Relaxed structures from a DFT study of the I2 stacking fault on (0001) in a random wurtzite Ga0.917In0.083N alloy

They can include metastable forms and reference structures, such as a clean host or a free molecule. Learned potentials proposed many of the starting structures, and made any amorphous part.

The alloy (Ga66In6N72), relaxed in r2SCAN:
144
Lattice="9.6423 -5.567 0 0 11.134 0 1.6071 -0.9278 15.6958" pbc="T T T"
Ga 6.419 -1.902 0.33
Ga 9.657 -1.891 0.318
Ga 3.225 -1.848 0.322
In 8.029 0.905 0.304
Ga 6.398 3.735 0.322
Ga 1.677 6.502 0.287
Ga 4.825 6.501 0.342
Ga 8.024 6.489 0.32
Ga 0.031 9.339 0.311
Ga 1.595 0.923 0.368
Ga 4.796 0.915 0.363
Ga 3.206 3.729 0.371
N 1.743 6.447 2.221
N 3.214 -1.851 2.291
N 6.417 -1.881 2.298
N 9.642 -1.846 2.289
N 4.814 0.9 2.306
N 1.6 0.95 2.323
N 3.225 3.703 2.328
N 6.422 3.699 2.297
N 9.646 3.868 2.254
N 4.846 6.484 2.3
N 8.008 6.505 2.272
N 7.916 0.85 2.412
Ga 9.608 -3.713 2.903
Ga 4.825 -0.941 2.946
Ga 3.229 1.841 2.922
Ga 1.624 4.646 2.915
Ga 8.01 4.666 2.929
Ga 3.264 7.425 2.926
Ga 6.427 7.414 2.945
Ga 8.015 -0.98 2.983
Ga 1.627 -0.891 2.95
Ga 6.376 1.851 2.976
In 9.671 1.875 2.978
Ga 4.823 4.637 2.952
N 9.505 -3.763 4.834
N 4.834 -0.952 4.911
N 1.611 -0.928 4.92
N 8.037 -0.94 4.947
N 3.325 1.777 4.868
N 6.418 1.845 4.929
N 4.817 4.632 4.919
N 8.012 4.618 4.905
N 1.599 4.799 4.859
N 3.24 7.437 4.884
N 6.412 7.411 4.909
N 9.641 1.893 5.103
Ga 9.615 5.564 5.512
Ga 7.996 -2.794 5.571
Ga 3.239 -0.031 5.566
Ga 6.419 -0.009 5.563
Ga 9.628 0.02 5.603
In 1.594 2.79 5.553
Ga 4.831 2.774 5.566
Ga 7.988 2.782 5.585
Ga 3.23 5.602 5.552
Ga 6.421 5.566 5.554
Ga 1.66 8.35 5.575
Ga 4.831 8.344 5.556
N 9.643 -5.41 7.454
N 4.849 -2.795 7.516
N 8.033 -2.764 7.535
N 3.21 -0.005 7.539
N 6.395 -0.024 7.527
N 7.889 2.717 7.535
N 4.773 2.774 7.526
N 3.233 5.555 7.523
N 6.429 5.579 7.515
N 1.765 8.275 7.505
N 9.651 -0.014 7.557
N 1.602 2.812 7.675
In 9.665 3.721 8.143
Ga 8.025 -4.609 8.172
Ga 3.272 -1.865 8.185
Ga 6.426 -1.868 8.172
Ga 9.624 -1.851 8.233
Ga 4.812 0.929 8.188
Ga 8.008 0.87 8.158
Ga 1.616 0.95 8.199
Ga 3.213 3.729 8.209
Ga 6.352 3.729 8.152
Ga 1.635 6.464 8.191
Ga 4.824 6.499 8.175
N 3.248 -1.859 10.141
N 6.425 -1.898 10.128
N 8.047 0.778 10.096
N 6.296 3.801 10.084
N 4.804 6.516 10.14
N 8.04 6.484 10.139
N 9.638 -1.877 10.188
N 1.614 0.939 10.151
N 4.825 0.934 10.169
N 3.187 3.737 10.159
N 1.605 6.498 10.16
N 9.775 3.788 10.251
Ga 9.663 -5.522 10.835
Ga 4.828 -2.784 10.796
Ga 8.028 -2.8 10.794
Ga 6.435 -0.06 10.76
Ga 3.196 -0.013 10.773
Ga 9.66 -0.032 10.815
Ga 1.613 2.781 10.791
Ga 4.782 2.822 10.776
In 8.006 2.778 10.801
Ga 3.217 5.58 10.801
Ga 6.406 5.603 10.785
Ga 1.663 8.352 10.823
N 8.042 -2.813 12.748
N 3.09 -0.072 12.711
N 6.55 -0.084 12.698
N 4.826 2.934 12.717
N 6.435 5.592 12.749
N 4.829 -2.773 12.76
N 9.67 -0.008 12.798
N 1.628 2.77 12.754
N 3.224 5.594 12.76
N 9.621 5.574 12.79
N 1.605 8.344 12.779
N 8.018 2.793 12.917
Ga 6.459 -1.888 13.408
Ga 9.649 -1.9 13.374
Ga 1.581 0.919 13.418
In 4.825 0.93 13.405
Ga 8.044 0.916 13.418
Ga 3.203 3.746 13.4
Ga 9.651 3.719 13.431
Ga 6.418 3.767 13.448
Ga 1.636 6.511 13.405
Ga 4.836 6.51 13.4
Ga 8.028 6.491 13.417
Ga 3.208 9.26 13.41
N 9.642 -2.025 15.314
N 7.896 0.989 15.347
N 6.443 -1.857 15.376
N 3.249 -1.827 15.369
N 1.614 0.899 15.383
N 3.212 3.709 15.366
N 6.395 3.737 15.405
N 9.64 3.71 15.387
N 4.865 6.516 15.357
N 8.025 6.468 15.374
N 1.74 6.576 15.356
N 4.799 0.937 15.528

The alloy (Ga66In6N72), relaxed in r2SCAN:
144
Lattice="9.6423 -5.567 0 0 11.134 0 -1.6071 -0.9278 15.6977" pbc="T T T"
Ga 8.033 -4.639 0.33
Ga 3.225 -1.851 0.324
Ga 6.416 -1.895 0.324
In 8.024 0.914 0.28
Ga 0.017 3.672 0.323
Ga 6.397 3.741 0.323
Ga 1.679 6.488 0.297
Ga 4.817 6.499 0.331
Ga 0.033 9.341 0.307
Ga 1.601 0.918 0.357
Ga 4.791 0.921 0.376
Ga 3.204 3.726 0.371
N 1.746 6.413 2.239
N 0.007 9.437 2.248
N 8.026 -4.612 2.294
N 3.218 -1.861 2.295
N 6.414 -1.868 2.289
N 1.616 0.932 2.302
N 4.805 0.915 2.33
N -0.003 3.711 2.297
N 3.223 3.697 2.325
N 6.425 3.716 2.298
N 4.828 6.479 2.281
N 7.904 0.877 2.38
Ga 6.404 -3.717 2.902
Ga 1.63 -0.9 2.949
Ga 8.013 -0.947 2.949
Ga 0.013 1.841 2.921
Ga 3.207 1.848 2.941
Ga 1.622 4.608 2.95
Ga 4.816 4.638 2.944
Ga 8.02 4.676 2.933
In 0.032 7.436 2.948
Ga 3.253 7.416 2.938
Ga 4.823 -0.934 2.951
Ga 6.377 1.871 2.981
N 6.295 -3.764 4.834
N 1.623 -0.954 4.914
N 4.826 -0.925 4.918
N 8.041 -0.794 4.889
N 0.11 1.77 4.862
N 3.213 1.835 4.902
N 6.411 1.891 4.946
N 1.6 4.628 4.919
N 4.798 4.621 4.913
N 8.03 4.638 4.91
N 3.199 7.417 4.904
N 0.033 7.434 5.06
Ga 6.398 5.566 5.517
Ga 4.788 -2.781 5.556
In 8.026 -2.796 5.573
Ga 0.019 -0.041 5.559
Ga 3.21 -0.008 5.557
Ga 6.42 0.036 5.562
Ga 1.626 2.763 5.552
Ga 4.783 2.774 5.552
Ga 8.048 2.78 5.57
Ga 0.019 5.579 5.602
Ga 3.206 5.569 5.551
Ga 1.636 8.353 5.601
N 4.822 -2.753 7.525
N -0.008 -0.009 7.536
N 3.185 -0.022 7.521
N 6.439 0 7.527
N 4.682 2.713 7.505
N 8.16 2.71 7.505
N 1.563 2.768 7.516
N 3.215 5.583 7.513
N 6.428 5.73 7.457
N 0.022 5.544 7.561
N 1.645 8.345 7.551
N 8.034 -2.759 7.69
Ga 4.798 0.874 8.147
Ga 3.143 3.726 8.138
Ga 8.043 -4.62 8.205
Ga 3.22 -1.86 8.183
Ga 6.413 -1.84 8.222
Ga 1.598 0.923 8.183
Ga 8.059 0.899 8.193
Ga 0.005 3.718 8.222
In 6.434 3.731 8.154
Ga 1.613 6.498 8.189
Ga 4.81 6.535 8.168
Ga 0.045 9.263 8.181
N 3.214 -1.895 10.135
N 4.834 0.78 10.087
N 3.083 3.799 10.073
N 4.825 6.488 10.137
N 0.028 9.273 10.139
N 8.041 -4.63 10.156
N 6.423 -1.872 10.182
N 1.61 0.932 10.165
N 8.03 0.931 10.163
N -0.025 3.732 10.168
N 1.592 6.514 10.15
N 6.555 3.79 10.259
Ga 4.816 -2.798 10.797
Ga 8.039 -2.786 10.79
Ga 3.222 -0.057 10.757
Ga -0.019 -0.016 10.773
Ga 6.444 -0.03 10.817
Ga 1.571 2.819 10.776
In 4.788 2.776 10.805
Ga 8.087 2.785 10.826
Ga 0.002 5.578 10.801
Ga 3.194 5.602 10.786
Ga 6.445 5.614 10.839
Ga 1.614 8.352 10.795
N -0.123 -0.073 12.711
N 3.337 -0.083 12.695
N 1.613 2.934 12.715
N 4.829 -2.813 12.753
N 8.055 -2.797 12.753
N 6.455 -0.006 12.802
N 8.032 2.777 12.781
N 0.01 5.592 12.76
N 3.222 5.592 12.752
N 6.406 5.576 12.794
N 1.616 8.362 12.76
N 4.805 2.794 12.919
Ga 8.01 -4.648 13.419
Ga 3.244 -1.884 13.409
Ga 6.437 -1.901 13.377
In 1.612 0.93 13.404
Ga 4.826 0.919 13.419
Ga 8.068 0.944 13.407
Ga -0.011 3.745 13.399
Ga 6.437 3.722 13.434
Ga 3.203 3.766 13.449
Ga 1.619 6.51 13.399
Ga 4.815 6.491 13.423
Ga -0.005 9.259 13.409
N 6.431 -2.025 15.317
N 4.671 0.995 15.347
N 8.045 -4.669 15.384
N 3.226 -1.85 15.38
N 0.037 -1.831 15.365
N -0.004 3.704 15.365
N 3.178 3.735 15.403
N 6.426 3.715 15.392
N 1.644 6.514 15.357
N 4.812 6.468 15.383
N -1.467 6.575 15.36
N 1.586 0.938 15.525

The alloy (Ga66In6N72), relaxed in r2SCAN:
144
Lattice="9.6423 -5.567 0 0 11.134 0 0 1.8557 15.6957" pbc="T T T"
Ga 6.408 -1.906 0.315
In 8.024 0.908 0.294
Ga 0.015 3.67 0.319
Ga 6.402 3.738 0.324
Ga 1.68 6.489 0.299
Ga 4.824 6.5 0.346
Ga 8.032 6.497 0.335
Ga 0.032 9.347 0.302
Ga 3.224 9.281 0.321
Ga 1.596 0.926 0.37
Ga 4.79 0.919 0.377
Ga 3.212 3.721 0.358
N 1.745 6.415 2.246
N 0.006 9.456 2.237
N 6.39 -1.892 2.271
N 9.639 -1.853 2.291
N 4.805 0.91 2.332
N 1.604 0.953 2.324
N 3.244 3.688 2.301
N 6.435 3.706 2.298
N 4.842 6.482 2.305
N 8.026 6.526 2.298
N 3.212 9.269 2.288
N 7.91 0.855 2.403
Ga 9.637 -3.705 2.95
Ga 7.983 -0.988 2.929
Ga 4.816 -0.943 2.944
Ga 1.644 4.593 2.916
Ga 4.825 4.63 2.939
Ga 8.019 4.681 2.934
Ga 3.256 7.415 2.946
Ga 6.421 7.415 2.946
In 0.029 7.46 2.934
Ga 1.635 10.242 2.937
Ga 3.214 1.852 2.952
Ga 6.38 1.861 2.988
N 9.635 -3.712 4.918
N 7.898 -0.998 4.858
N 4.807 -0.938 4.907
N 3.221 1.837 4.918
N 6.418 1.872 4.95
N 1.713 4.558 4.861
N 4.82 4.62 4.897
N 8.025 4.668 4.909
N 3.215 7.418 4.916
N 6.407 7.4 4.914
N 1.64 10.217 4.891
N 0.011 7.586 5.041
Ga 8.005 -2.797 5.534
Ga 3.232 5.553 5.546
Ga 6.397 5.551 5.539
Ga 0.029 11.116 5.52
Ga 3.226 -0.003 5.556
Ga 6.39 0.003 5.56
In 9.627 -0.017 5.591
Ga 1.621 2.747 5.565
Ga 4.8 2.782 5.571
Ga 8.008 2.836 5.6
Ga 1.653 8.398 5.606
Ga 4.821 8.352 5.557
N 8.037 -2.631 7.471
N 3.242 -0.012 7.518
N 6.427 0.028 7.529
N 1.595 2.776 7.539
N 4.781 2.765 7.531
N 6.293 5.492 7.495
N 3.17 5.554 7.513
N 4.828 8.365 7.517
N 0.14 11.046 7.463
N 8.033 2.792 7.557
N 1.646 8.346 7.564
N 9.64 0.024 7.707
Ga 4.756 6.508 8.134
In 8.056 6.497 8.141
Ga 6.421 -1.818 8.172
Ga 1.652 0.909 8.167
Ga 4.817 0.92 8.171
Ga 8.016 0.945 8.23
Ga 0.006 3.729 8.214
Ga 3.198 3.712 8.187
Ga 6.394 3.66 8.161
Ga 1.614 6.511 8.216
Ga 0.028 9.248 8.19
Ga 3.231 9.287 8.194
N 6.433 -1.862 10.14
N 1.635 0.921 10.129
N 4.817 0.889 10.127
N 6.436 3.568 10.097
N 4.692 6.583 10.071
N 8.028 0.914 10.188
N 0.006 3.722 10.161
N 3.214 3.719 10.168
N 9.639 3.717 10.161
N 1.584 6.521 10.165
N 8.167 6.571 10.248
N 3.203 9.302 10.153
Ga 8.054 -2.739 10.835
Ga 3.219 0.004 10.796
Ga 6.42 -0.013 10.796
Ga 4.825 2.726 10.757
Ga 1.587 2.767 10.77
Ga 8.051 2.757 10.817
Ga 0.005 5.567 10.79
Ga 3.178 5.606 10.776
In 6.398 5.565 10.806
Ga 1.611 8.365 10.801
Ga 4.803 8.385 10.785
Ga 0.054 11.136 10.827
N 1.482 2.709 12.708
N 4.944 2.7 12.694
N 3.221 5.718 12.717
N 4.829 8.374 12.749
N 8.013 -2.777 12.789
N 3.221 0.011 12.761
N 6.434 -0.03 12.752
N 8.063 2.778 12.802
N 0.02 5.554 12.754
N 9.64 5.56 12.783
N 1.617 8.377 12.761
N 6.413 5.577 12.92
Ga 6.422 -1.862 13.418
Ga 9.616 -1.865 13.415
Ga 1.602 0.911 13.412
Ga 4.849 0.899 13.407
Ga 8.042 0.883 13.376
In 3.217 3.711 13.4
Ga 6.434 3.701 13.42
Ga 1.596 6.529 13.399
Ga 8.043 6.506 13.434
Ga 0.032 9.294 13.41
Ga 3.228 9.292 13.4
Ga 4.813 6.551 13.45
N 8.034 0.756 15.316
N 6.419 -1.889 15.376
N 4.83 0.932 15.375
N 1.645 0.959 15.368
N 0.009 3.68 15.38
N 6.281 3.775 15.35
N 1.605 6.488 15.365
N 4.791 6.522 15.404
N 8.032 6.501 15.39
N 3.256 9.294 15.36
N 0.138 9.358 15.365
N 3.192 3.715 15.52

The alloy (Ga66In6N72), relaxed in r2SCAN:
144
Lattice="9.6423 -5.567 0 0 11.134 0 -1.6071 0.9278 15.6971" pbc="T T T"
Ga 6.412 -1.902 0.321
Ga 3.222 -1.848 0.318
In 8.028 0.909 0.283
Ga 0.016 3.675 0.332
Ga 6.4 3.738 0.32
Ga 1.676 6.497 0.286
Ga 4.824 6.504 0.342
Ga 8.028 6.494 0.326
Ga 0.032 9.34 0.304
Ga 1.603 0.921 0.356
Ga 4.788 0.919 0.369
Ga 3.212 3.726 0.361
N 1.74 6.434 2.222
N 0.005 9.432 2.246
N 8.021 -4.619 2.285
N 6.398 -1.882 2.282
N 1.618 0.939 2.303
N 4.796 0.907 2.321
N 0.001 3.721 2.316
N 3.243 3.7 2.311
N 6.431 3.704 2.293
N 4.844 6.49 2.303
N 3.205 9.28 2.284
N 7.907 0.858 2.383
Ga 4.81 -0.942 2.945
Ga 0.005 1.836 2.909
Ga 3.211 1.856 2.947
Ga 1.656 4.633 2.923
Ga 4.834 4.64 2.945
Ga 8.021 4.669 2.931
Ga 3.249 7.426 2.925
Ga 6.429 7.421 2.943
Ga 7.981 -0.966 2.956
Ga 1.621 -0.895 2.951
Ga 6.373 1.851 2.967
In 0.021 7.436 2.962
N 0.024 1.721 4.838
N 4.789 -0.943 4.907
N 7.901 -0.879 4.897
N 3.214 1.859 4.915
N 6.394 1.851 4.915
N 4.85 4.646 4.91
N 8.028 4.618 4.903
N 1.741 4.724 4.868
N 3.208 7.446 4.881
N 6.431 7.419 4.91
N 1.603 10.185 4.918
N -0.015 7.424 5.079
Ga 4.807 0.905 5.547
Ga 6.43 3.685 5.53
Ga 4.799 6.509 5.515
Ga 8.051 6.479 5.512
Ga 6.379 -1.866 5.569
Ga 1.628 0.901 5.554
Ga 7.984 0.938 5.591
In 0.014 3.71 5.568
Ga 3.258 3.716 5.553
Ga 1.631 6.527 5.584
Ga -0.011 9.296 5.599
Ga 3.199 9.272 5.555
N 8.182 -4.545 7.453
N 6.416 -1.872 7.536
N 1.638 0.945 7.526
N 4.813 0.871 7.503
N 6.43 3.567 7.476
N 3.226 3.711 7.529
N 1.569 6.514 7.532
N 4.689 6.565 7.46
N 3.184 9.279 7.52
N 8.015 0.901 7.554
N -0.017 9.301 7.557
N 0.03 3.736 7.693
Ga 4.818 2.711 8.133
Ga 3.157 5.585 8.138
In 6.446 5.584 8.131
Ga 8.045 -2.753 8.2
Ga 0.043 0.022 8.173
Ga 3.212 -0.019 8.162
Ga 6.416 -0.021 8.188
Ga 1.637 2.783 8.223
Ga 8.04 2.752 8.189
Ga -0.013 5.597 8.213
Ga 1.588 8.361 8.183
Ga 4.785 8.369 8.172
N 0.027 0.007 10.133
N 3.214 -0.045 10.121
N 4.84 2.63 10.077
N 3.094 5.648 10.075
N 4.819 8.337 10.139
N 1.587 8.371 10.146
N 8.034 -2.766 10.153
N 6.43 -0.03 10.156
N 1.627 2.783 10.197
N 8.03 2.79 10.159
N -0.033 5.601 10.164
N 6.557 5.646 10.241
Ga 6.444 -3.666 10.834
Ga 1.611 -0.923 10.791
Ga 4.818 -0.948 10.787
Ga 8.041 -0.928 10.798
Ga -0.02 1.85 10.776
Ga 3.235 1.789 10.763
Ga 6.449 1.815 10.805
In 4.797 4.624 10.802
Ga 8.088 4.645 10.82
Ga 1.569 4.682 10.773
Ga -0.002 7.441 10.807
Ga 3.188 7.454 10.785
N 4.83 -0.958 12.745
N -0.128 1.787 12.712
N 3.343 1.769 12.698
N 1.612 4.795 12.714
N 3.22 7.448 12.749
N 1.614 -0.915 12.756
N 8.055 -0.94 12.756
N 6.456 1.845 12.792
N 8.031 4.635 12.775
N 6.406 7.43 12.79
N 0.009 7.451 12.763
N 4.806 4.648 12.917
Ga 8.007 -2.791 13.422
Ga 3.245 -0.031 13.406
Ga 6.435 -0.046 13.377
In 1.615 2.787 13.392
Ga 4.831 2.772 13.418
Ga 8.064 2.801 13.4
Ga -0.012 5.603 13.402
Ga 3.205 5.624 13.447
Ga 6.437 5.577 13.431
Ga 4.814 8.346 13.416
Ga 1.621 8.368 13.398
Ga -0.008 11.117 13.405
N 6.43 -0.173 15.318
N 4.675 2.847 15.347
N 8.044 -2.81 15.388
N 0.034 0.028 15.361
N 3.225 0.003 15.374
N -0.003 5.562 15.369
N 3.184 5.597 15.403
N 6.427 5.57 15.388
N 4.812 8.322 15.374
N -1.471 8.433 15.351
N 1.65 8.371 15.357
N 1.587 2.794 15.514

The alloy (Ga66In6N72), relaxed in r2SCAN:
144
Lattice="9.6423 -5.567 0 0 11.134 0 0 -1.8557 15.6959" pbc="T T T"
Ga 8.029 -4.64 0.326
Ga 6.409 -1.903 0.318
Ga 3.225 -1.85 0.319
In 8.026 0.913 0.286
Ga 0.017 3.671 0.333
Ga 6.4 3.739 0.32
Ga 1.679 6.499 0.289
Ga 4.823 6.506 0.339
Ga 0.033 9.341 0.305
Ga 1.6 0.925 0.359
Ga 4.789 0.92 0.372
Ga 3.21 3.726 0.36
N 1.747 6.438 2.226
N 0.009 9.434 2.248
N 8.02 -4.62 2.284
N 3.214 -1.858 2.286
N 6.393 -1.886 2.277
N 1.613 0.947 2.307
N 4.798 0.913 2.326
N 0 3.712 2.316
N 3.236 3.701 2.308
N 6.429 3.708 2.294
N 4.842 6.494 2.296
N 7.906 0.864 2.39
Ga 6.427 -3.718 2.943
Ga 9.638 -3.739 2.929
Ga 7.98 -0.972 2.937
Ga 1.635 -0.891 2.937
Ga 4.814 -0.936 2.949
Ga 3.209 1.86 2.948
Ga 1.648 4.634 2.919
Ga 4.825 4.647 2.932
Ga 8.021 4.67 2.931
Ga 3.257 7.425 2.943
Ga 6.373 1.861 2.978
In 0.027 7.435 2.963
N 9.64 -3.866 4.871
N 6.427 -3.727 4.907
N 1.638 -0.937 4.89
N 4.802 -0.925 4.912
N 7.895 -0.893 4.867
N 3.21 1.866 4.915
N 6.398 1.876 4.938
N 8.032 4.613 4.903
N 1.717 4.727 4.861
N 4.825 4.657 4.884
N 3.225 7.443 4.913
N 9.64 1.859 5.086
Ga 3.237 3.729 5.536
Ga 6.404 3.73 5.527
Ga 4.816 6.492 5.55
Ga 8.017 -4.679 5.556
Ga 3.219 -1.851 5.56
Ga 6.381 -1.879 5.553
In 9.639 -1.861 5.565
Ga 1.63 0.901 5.556
Ga 4.808 0.926 5.562
Ga 7.991 0.916 5.554
Ga 1.64 6.521 5.603
Ga 0.031 9.316 5.556
N 8.03 -4.648 7.527
N 6.416 -1.916 7.509
N 3.242 -1.846 7.528
N 8.024 0.769 7.497
N 4.824 0.923 7.532
N 1.636 0.952 7.527
N 3.17 3.731 7.496
N 6.302 3.784 7.47
N 4.796 6.493 7.515
N 0.149 9.383 7.486
N 1.603 6.494 7.562
N 9.633 -1.88 7.689
Ga 6.411 -0.076 8.144
Ga 4.762 2.802 8.125
In 8.058 2.796 8.135
Ga 4.813 -2.807 8.164
Ga 8.013 -2.808 8.215
Ga 3.222 0.003 8.186
Ga 0.027 0.05 8.173
Ga 1.616 2.784 8.203
Ga 0.005 5.548 8.225
Ga 3.205 5.565 8.181
Ga 6.4 5.589 8.17
Ga 1.651 8.362 8.175
N 4.816 -2.83 10.122
N 6.44 -0.153 10.086
N 0.01 0.031 10.131
N 4.699 2.866 10.064
N 3.197 5.581 10.145
N 6.428 5.559 10.137
N 1.634 8.353 10.134
N 8.028 -2.815 10.178
N 3.221 0.004 10.167
N 9.636 0.015 10.187
N 1.588 2.798 10.156
N 8.167 2.865 10.246
Ga 6.419 -3.731 10.797
Ga 4.829 -0.993 10.755
Ga 8.051 -0.967 10.815
Ga 1.586 -0.934 10.766
In 6.404 1.846 10.799
Ga 0.007 1.858 10.798
Ga 3.184 1.892 10.774
Ga 1.607 4.646 10.801
Ga 4.8 4.668 10.783
Ga 8.059 4.693 10.822
Ga 0.054 7.434 10.834
Ga 3.216 7.421 10.791
N 1.479 -0.998 12.705
N 4.945 -1.014 12.691
N 3.222 2.007 12.714
N 4.829 4.662 12.746
N 6.434 -3.742 12.752
N 8.061 -0.939 12.8
N 0.021 1.843 12.756
N 9.64 1.852 12.786
N 8.016 4.649 12.781
N 1.617 4.662 12.759
N 3.22 7.433 12.756
N 6.414 1.864 12.915
Ga 9.615 -5.575 13.418
Ga 4.849 -2.814 13.405
Ga 8.042 -2.83 13.381
In 3.219 0 13.395
Ga 6.434 -0.011 13.416
Ga 1.597 2.817 13.402
Ga 4.814 2.838 13.447
Ga 8.043 2.796 13.43
Ga 0.03 5.582 13.401
Ga 3.229 5.581 13.394
Ga 6.423 5.56 13.413
Ga 1.601 8.335 13.408
N 8.037 -2.955 15.322
N 6.28 0.065 15.346
N 1.643 -2.754 15.365
N 4.831 -2.778 15.373
N 0.008 -0.028 15.384
N 1.603 2.779 15.369
N 4.79 2.813 15.402
N 8.034 2.787 15.387
N 6.42 5.537 15.371
N 0.137 5.648 15.353
N 3.257 5.588 15.352
N 3.193 0.01 15.515

The alloy (Ga66In6N72), relaxed in r2SCAN:
144
Lattice="9.6423 -5.567 0 0 11.134 0 1.6071 0.9278 15.6964" pbc="T T T"
Ga 6.409 -1.9 0.317
Ga 9.66 -1.894 0.335
In 8.024 0.911 0.281
Ga 6.4 3.739 0.319
Ga 1.68 6.495 0.287
Ga 4.822 6.503 0.339
Ga 8.028 6.493 0.326
Ga 0.032 9.34 0.305
Ga 3.223 9.285 0.321
Ga 1.602 0.922 0.362
Ga 4.791 0.92 0.37
Ga 3.212 3.728 0.361
N 9.647 3.863 2.247
N 1.75 6.429 2.223
N 6.392 -1.877 2.276
N 9.644 -1.851 2.321
N 1.616 0.942 2.313
N 4.804 0.912 2.322
N 3.246 3.705 2.308
N 6.431 3.707 2.292
N 4.84 6.49 2.297
N 8.017 6.514 2.285
N 3.209 9.277 2.289
N 7.901 0.86 2.383
Ga 9.637 -3.736 2.923
Ga 7.977 -0.967 2.948
Ga 3.22 1.863 2.936
In 9.668 1.858 2.945
Ga 1.657 4.629 2.927
Ga 4.836 4.644 2.947
Ga 8.02 4.667 2.932
Ga 3.253 7.423 2.938
Ga 6.419 7.425 2.931
Ga 1.624 10.236 2.948
Ga 4.809 -0.934 2.952
Ga 6.376 1.862 2.98
N 9.64 -3.864 4.863
N 4.784 -0.92 4.918
N 7.893 -0.886 4.884
N 3.232 1.874 4.892
N 6.405 1.876 4.937
N 8.032 4.614 4.905
N 1.74 4.71 4.872
N 4.854 4.653 4.91
N 3.215 7.442 4.902
N 6.407 7.432 4.886
N 1.606 10.183 4.913
N 9.642 1.824 5.057
Ga 1.651 0.913 5.513
Ga 4.809 6.505 5.537
Ga 7.992 6.475 5.514
Ga 6.369 -1.862 5.563
In 9.645 -1.862 5.563
Ga 4.815 0.933 5.563
Ga 7.993 0.925 5.574
Ga 3.267 3.72 5.554
Ga 6.432 3.714 5.566
Ga 9.64 3.695 5.564
Ga 1.642 6.509 5.599
Ga 3.201 9.276 5.562
N 6.394 -1.858 7.527
N 4.849 0.937 7.529
N 8.022 0.872 7.53
N 1.758 1.018 7.454
N 9.639 3.584 7.504
N 3.247 3.731 7.526
N 6.438 3.715 7.536
N 4.772 6.516 7.494
N 7.901 6.572 7.461
N 3.195 9.281 7.531
N 1.607 6.47 7.557
N 9.642 -1.867 7.689
Ga 8.027 2.719 8.146
Ga 6.362 5.592 8.126
In 9.661 5.602 8.141
Ga 7.99 -2.766 8.205
Ga 3.257 0.005 8.164
Ga 6.421 -0.022 8.172
Ga 9.638 0.002 8.224
Ga 1.656 2.813 8.198
Ga 4.836 2.786 8.184
Ga 3.21 5.571 8.176
Ga 1.611 8.321 8.191
Ga 4.796 8.351 8.174
N 3.241 -0.003 10.127
N 6.424 -0.047 10.128
N 8.05 2.636 10.088
N 3.184 5.583 10.133
N 6.3 5.653 10.065
N 4.796 8.364 10.139
N 8.025 -2.798 10.164
N 9.646 -0.015 10.185
N 1.63 2.801 10.151
N 4.83 2.785 10.166
N 1.6 8.356 10.161
N 9.773 5.652 10.251
Ga 9.667 -3.657 10.833
Ga 4.822 -0.931 10.79
Ga 8.032 -0.943 10.796
Ga 3.202 1.84 10.775
Ga 6.44 1.793 10.755
Ga 9.66 1.826 10.82
Ga 1.616 4.637 10.797
In 8.007 4.635 10.799
Ga 4.783 4.675 10.763
Ga 3.209 7.427 10.793
Ga 6.395 7.452 10.792
Ga 1.66 10.211 10.822
N 3.092 1.783 12.713
N 6.553 1.772 12.692
N 4.827 4.792 12.706
N 9.625 -3.7 12.79
N 8.045 -0.955 12.752
N 4.827 -0.918 12.755
N 9.67 1.849 12.803
N 1.63 4.626 12.756
N 3.223 7.445 12.754
N 6.432 7.447 12.753
N 1.605 10.2 12.777
N 8.02 4.651 12.914
Ga 8.029 -2.788 13.415
Ga 3.209 -0.019 13.409
Ga 6.457 -0.029 13.403
Ga 9.652 -0.046 13.379
Ga 1.584 2.776 13.422
In 4.829 2.787 13.398
Ga 8.041 2.775 13.415
Ga 3.204 5.6 13.401
Ga 6.419 5.622 13.446
Ga 9.652 5.578 13.429
Ga 1.639 8.367 13.402
Ga 4.832 8.365 13.396
N 9.646 -0.173 15.32
N 7.887 2.849 15.344
N 8.025 -2.812 15.374
N 3.249 0.028 15.366
N 6.437 0.005 15.372
N 1.617 2.756 15.389
N 3.211 5.56 15.367
N 6.397 5.596 15.399
N 9.642 5.57 15.387
N 1.745 8.431 15.354
N 4.863 8.372 15.354
N 4.8 2.794 15.519
